Relaxed surfaces of Pd3B (P6322)

Miller indices refer to the conventional cell with roughly a = 5.1 Å, c = 4.7 Å. A slab's termination, or an adsorbate's site, needn't be the most stable one. Unless it was free, the lattice is the bulk crystal's, which may come from another functional.

A (11-20) slab (6 B and 18 Pd atoms), relaxed in RPBE:
24
Lattice="4.9038 0 0 0 8.8594 0 0 0 21.9524" pbc="T T F"
Pd 2.408 0.066 7.972
Pd 2.511 5.967 8.039
Pd 2.421 3.03 8.052
Pd 0.049 7.437 8.648
Pd 0.002 4.482 8.681
Pd 0.007 1.542 8.848
B 3.659 8.856 9.531
B 3.675 3.06 9.628
B 1.217 5.957 9.574
Pd 2.415 1.491 10.511
Pd 2.421 4.505 10.612
Pd 2.479 7.432 10.585
Pd 4.873 8.784 11.341
Pd 4.867 2.939 11.442
Pd 0.028 5.858 11.368
B 1.223 1.369 12.325
B 1.207 4.433 12.421
B 3.669 7.332 12.378
Pd 2.459 2.888 13.104
Pd 2.501 5.852 13.304
Pd 2.454 8.807 13.271
Pd 4.873 1.4 13.9
Pd 0.059 7.323 13.913
Pd 4.86 4.364 13.98

A (11-20) slab with O added as an adsorbate (12 B, 1 O and 36 Pd atoms), relaxed in RPBE with the first 30 atoms held:
49
Lattice="-9.8075 0 0 -4.9038 -8.8594 0 0 0 21.9524" pbc="T T F"
Pd -12.303 -8.794 6.722
Pd -7.399 -8.794 6.722
Pd -12.29 -5.83 6.802
Pd -7.386 -5.83 6.802
Pd -7.296 -2.893 6.789
Pd -2.392 -2.893 6.789
Pd -9.805 -4.377 7.431
Pd -4.902 -4.377 7.431
Pd -9.758 -1.423 7.398
Pd -4.854 -1.423 7.398
Pd -9.801 -7.318 7.598
Pd -4.897 -7.318 7.598
B -8.591 -2.902 8.324
B -3.687 -2.902 8.324
B -6.148 -0.004 8.281
B -1.245 -0.004 8.281
B -11.037 -5.799 8.378
B -6.133 -5.799 8.378
Pd -12.296 -7.368 9.261
Pd -7.392 -7.368 9.261
Pd -7.328 -1.428 9.335
Pd -2.424 -1.428 9.335
Pd -7.386 -4.354 9.362
Pd -2.483 -4.354 9.362
Pd -9.78 -3.002 10.118
Pd -4.876 -3.002 10.118
Pd -9.838 -0.075 10.091
Pd -4.935 -0.075 10.091
Pd -9.844 -5.921 10.192
Pd -4.94 -5.921 10.192
B -13.509 -7.475 11.085
B -8.591 -7.491 11.071
B -6.145 -1.535 11.124
B -1.235 -1.527 11.121
B -8.597 -4.42 11.173
B -3.716 -4.439 11.175
Pd -7.353 -5.972 11.829
Pd -12.339 -5.976 11.992
Pd -2.44 -2.989 12.024
Pd -7.388 -0.069 11.991
Pd -2.473 -0.06 12.019
Pd -7.336 -2.996 12.071
Pd -4.985 -7.483 12.649
Pd -9.842 -7.503 12.678
Pd -4.994 -4.472 12.726
Pd -9.76 -1.536 12.654
Pd -4.856 -1.541 12.652
Pd -9.862 -4.433 12.751
O -10.928 -5.995 13.57

A (11-20) slab with O added as an adsorbate (12 B, 1 O and 36 Pd atoms), relaxed in RPBE with the first 30 atoms held:
49
Lattice="-9.8075 0 0 -4.9038 -8.8594 0 0 0 21.9524" pbc="T T F"
Pd -12.303 -8.794 6.722
Pd -7.399 -8.794 6.722
Pd -12.29 -5.83 6.802
Pd -7.386 -5.83 6.802
Pd -7.296 -2.893 6.789
Pd -2.392 -2.893 6.789
Pd -9.805 -4.377 7.431
Pd -4.902 -4.377 7.431
Pd -9.758 -1.423 7.398
Pd -4.854 -1.423 7.398
Pd -9.801 -7.318 7.598
Pd -4.897 -7.318 7.598
B -8.591 -2.902 8.324
B -3.687 -2.902 8.324
B -6.148 -0.004 8.281
B -1.245 -0.004 8.281
B -11.037 -5.799 8.378
B -6.133 -5.799 8.378
Pd -12.296 -7.368 9.261
Pd -7.392 -7.368 9.261
Pd -7.328 -1.428 9.335
Pd -2.424 -1.428 9.335
Pd -7.386 -4.354 9.362
Pd -2.483 -4.354 9.362
Pd -9.78 -3.002 10.118
Pd -4.876 -3.002 10.118
Pd -9.838 -0.075 10.091
Pd -4.935 -0.075 10.091
Pd -9.844 -5.921 10.192
Pd -4.94 -5.921 10.192
B -13.477 -7.515 11.101
B -8.593 -7.479 11.07
B -6.15 -1.563 11.084
B -1.237 -1.536 11.122
B -8.619 -4.436 11.164
B -3.706 -4.431 11.168
Pd -12.269 -5.96 11.848
Pd -7.366 -5.959 11.867
Pd -7.344 -3.007 12.024
Pd -2.47 -2.965 12.046
Pd -2.468 -0.047 11.983
Pd -7.335 -0.054 12.075
Pd -4.971 -7.429 12.637
Pd -9.82 -7.327 12.704
Pd -4.975 -4.483 12.715
Pd -9.89 -4.427 12.711
Pd -9.779 -1.51 12.671
Pd -4.922 -1.515 12.71
O -10.756 -8.827 13.711

A (11-20) slab with CO added as an adsorbate (12 B, 1 C, 1 O and 36 Pd atoms), relaxed in RPBE with the first 30 atoms held:
50
Lattice="-9.8075 0 0 -4.9038 -8.8594 0 0 0 21.9524" pbc="T T F"
Pd -12.303 -8.794 6.722
Pd -7.399 -8.794 6.722
Pd -12.29 -5.83 6.802
Pd -7.386 -5.83 6.802
Pd -7.296 -2.893 6.789
Pd -2.392 -2.893 6.789
Pd -9.805 -4.377 7.431
Pd -4.902 -4.377 7.431
Pd -9.758 -1.423 7.398
Pd -4.854 -1.423 7.398
Pd -9.801 -7.318 7.598
Pd -4.897 -7.318 7.598
B -8.591 -2.902 8.324
B -3.687 -2.902 8.324
B -6.148 -0.004 8.281
B -1.245 -0.004 8.281
B -11.037 -5.799 8.378
B -6.133 -5.799 8.378
Pd -12.296 -7.368 9.261
Pd -7.392 -7.368 9.261
Pd -7.328 -1.428 9.335
Pd -2.424 -1.428 9.335
Pd -7.386 -4.354 9.362
Pd -2.483 -4.354 9.362
Pd -9.78 -3.002 10.118
Pd -4.876 -3.002 10.118
Pd -9.838 -0.075 10.091
Pd -4.935 -0.075 10.091
Pd -9.844 -5.921 10.192
Pd -4.94 -5.921 10.192
B -13.496 -7.488 11.063
B -8.589 -7.491 11.069
B -6.149 -1.487 11.099
B -1.237 -1.527 11.127
B -8.612 -4.439 11.175
B -3.693 -4.425 11.153
Pd -7.364 -5.981 11.848
Pd -12.282 -5.966 11.87
Pd -2.419 -3.014 12.04
Pd -7.373 -0.053 12.014
Pd -2.49 -0.083 12.015
Pd -7.267 -3.005 12.093
Pd -9.861 -7.478 12.634
Pd -4.954 -7.491 12.636
Pd -9.871 -4.497 12.723
Pd -4.897 -1.567 12.746
Pd -9.763 -1.548 12.668
Pd -4.96 -4.598 12.809
C -5.925 -3.026 13.84
O -6.142 -3.075 15.006

A (11-20) slab with CO added as an adsorbate (12 B, 1 C, 1 O and 36 Pd atoms), relaxed in RPBE with the first 30 atoms held:
50
Lattice="-9.8075 0 0 -4.9038 -8.8594 0 0 0 21.9524" pbc="T T F"
Pd -12.303 -8.794 6.722
Pd -7.399 -8.794 6.722
Pd -12.29 -5.83 6.802
Pd -7.386 -5.83 6.802
Pd -7.296 -2.893 6.789
Pd -2.392 -2.893 6.789
Pd -9.805 -4.377 7.431
Pd -4.902 -4.377 7.431
Pd -9.758 -1.423 7.398
Pd -4.854 -1.423 7.398
Pd -9.801 -7.318 7.598
Pd -4.897 -7.318 7.598
B -8.591 -2.902 8.324
B -3.687 -2.902 8.324
B -6.148 -0.004 8.281
B -1.245 -0.004 8.281
B -11.037 -5.799 8.378
B -6.133 -5.799 8.378
Pd -12.296 -7.368 9.261
Pd -7.392 -7.368 9.261
Pd -7.328 -1.428 9.335
Pd -2.424 -1.428 9.335
Pd -7.386 -4.354 9.362
Pd -2.483 -4.354 9.362
Pd -9.78 -3.002 10.118
Pd -4.876 -3.002 10.118
Pd -9.838 -0.075 10.091
Pd -4.935 -0.075 10.091
Pd -9.844 -5.921 10.192
Pd -4.94 -5.921 10.192
B -8.567 -7.485 11.05
B -13.502 -7.482 11.075
B -6.155 -1.542 11.108
B -1.23 -1.53 11.121
B -8.599 -4.425 11.164
B -3.698 -4.426 11.162
Pd -12.264 -5.969 11.852
Pd -7.363 -5.975 11.862
Pd -2.404 -3.009 12.042
Pd -7.361 -0.063 11.996
Pd -2.454 -0.046 12
Pd -7.299 -3.01 12.052
Pd -4.942 -7.451 12.652
Pd -9.879 -7.412 12.711
Pd -9.86 -4.486 12.716
Pd -4.955 -4.48 12.716
Pd -9.754 -1.537 12.664
Pd -4.827 -1.526 12.738
C -5.045 -0.024 14.122
O -5.113 -0.052 15.295

A (11-20) slab with CO added as an adsorbate (12 B, 1 C, 1 O and 36 Pd atoms), relaxed in RPBE with the first 30 atoms held:
50
Lattice="-9.8075 0 0 -4.9038 -8.8594 0 0 0 21.9524" pbc="T T F"
Pd -12.303 -8.794 6.722
Pd -7.399 -8.794 6.722
Pd -12.29 -5.83 6.802
Pd -7.386 -5.83 6.802
Pd -7.296 -2.893 6.789
Pd -2.392 -2.893 6.789
Pd -9.805 -4.377 7.431
Pd -4.902 -4.377 7.431
Pd -9.758 -1.423 7.398
Pd -4.854 -1.423 7.398
Pd -9.801 -7.318 7.598
Pd -4.897 -7.318 7.598
B -8.591 -2.902 8.324
B -3.687 -2.902 8.324
B -6.148 -0.004 8.281
B -1.245 -0.004 8.281
B -11.037 -5.799 8.378
B -6.133 -5.799 8.378
Pd -12.296 -7.368 9.261
Pd -7.392 -7.368 9.261
Pd -7.328 -1.428 9.335
Pd -2.424 -1.428 9.335
Pd -7.386 -4.354 9.362
Pd -2.483 -4.354 9.362
Pd -9.78 -3.002 10.118
Pd -4.876 -3.002 10.118
Pd -9.838 -0.075 10.091
Pd -4.935 -0.075 10.091
Pd -9.844 -5.921 10.192
Pd -4.94 -5.921 10.192
B -8.574 -7.489 11.04
B -13.51 -7.484 11.074
B -6.138 -1.531 11.127
B -1.24 -1.532 11.12
B -8.602 -4.425 11.167
B -3.702 -4.43 11.166
Pd -12.283 -5.971 11.875
Pd -7.366 -5.982 11.853
Pd -2.414 -3.007 12.044
Pd -7.392 -0.073 11.992
Pd -2.467 -0.051 12.002
Pd -7.315 -3.009 12.052
Pd -4.97 -7.458 12.641
Pd -9.901 -7.466 12.733
Pd -9.862 -4.483 12.718
Pd -4.97 -4.498 12.717
Pd -4.844 -1.558 12.657
Pd -9.766 -1.545 12.661
C -10.546 -7.463 14.563
O -10.801 -7.467 15.689
